Relaxed crystal structures

MnFe4Co5 (P4/mmm), relaxed in r2SCAN:
{"group": "P4/mmm", "cell": {"a": 2.842, "c": 14.245}, "sites": [["Mn", "1a", 0, 0, 0], ["Fe", "2g", 0, 0, 0.2006], ["Fe", "2g", 0, 0, 0.4003], ["Co", "2h", 0.5, 0.5, 0.106], ["Co", "2h", 0.5, 0.5, 0.3023], ["Co", "1d", 0.5, 0.5, 0.5]]}

Fe5Co4Rh (P4/mmm), relaxed in r2SCAN:
{"group": "P4/mmm", "cell": {"a": 2.865, "c": 14.409}, "sites": [["Rh", "1a", 0, 0, 0], ["Co", "2g", 0, 0, 0.2062], ["Co", "2g", 0, 0, 0.4023], ["Fe", "2h", 0.5, 0.5, 0.1101], ["Fe", "2h", 0.5, 0.5, 0.3051], ["Fe", "1d", 0.5, 0.5, 0.5]]}

Mn2Fe9Co9 (P4/mmm), relaxed in r2SCAN:
{"group": "P4/mmm", "cell": {"a": 4.013, "c": 14.234}, "sites": [["Mn", "2f", 0, 0.5, 0], ["Fe", "4i", 0, 0.5, 0.2007], ["Fe", "4i", 0, 0.5, 0.4001], ["Fe", "1b", 0, 0, 0.5], ["Co", "2g", 0, 0, 0.1055], ["Co", "2h", 0.5, 0.5, 0.1057], ["Co", "2g", 0, 0, 0.3013], ["Co", "2h", 0.5, 0.5, 0.3017], ["Co", "1d", 0.5, 0.5, 0.5]]}

MnFe4Co5 (P4/m), relaxed in r2SCAN:
{"group": "P4/m", "cell": {"a": 6.365, "c": 2.839}, "sites": [["Mn", "1a", 0, 0, 0], ["Fe", "4j", 0.3979, 0.2, 0], ["Co", "4k", 0.1021, 0.3066, 0.5], ["Co", "1d", 0.5, 0.5, 0.5]]}

MnFe4Co5 (C2/m), relaxed in r2SCAN:
{"group": "C2/m", "cell": {"a": 12.059, "b": 4.024, "c": 4.926, "beta": 105.74}, "sites": [["Mn", "2a", 0, 0, 0], ["Fe", "4i", 0.1995, 0, 0.8], ["Fe", "4i", 0.4007, 0, 0.6031], ["Co", "4i", 0.202, 0, 0.3035], ["Co", "4i", 0.3977, 0, 0.1018], ["Co", "2c", 0, 0, 0.5]]}
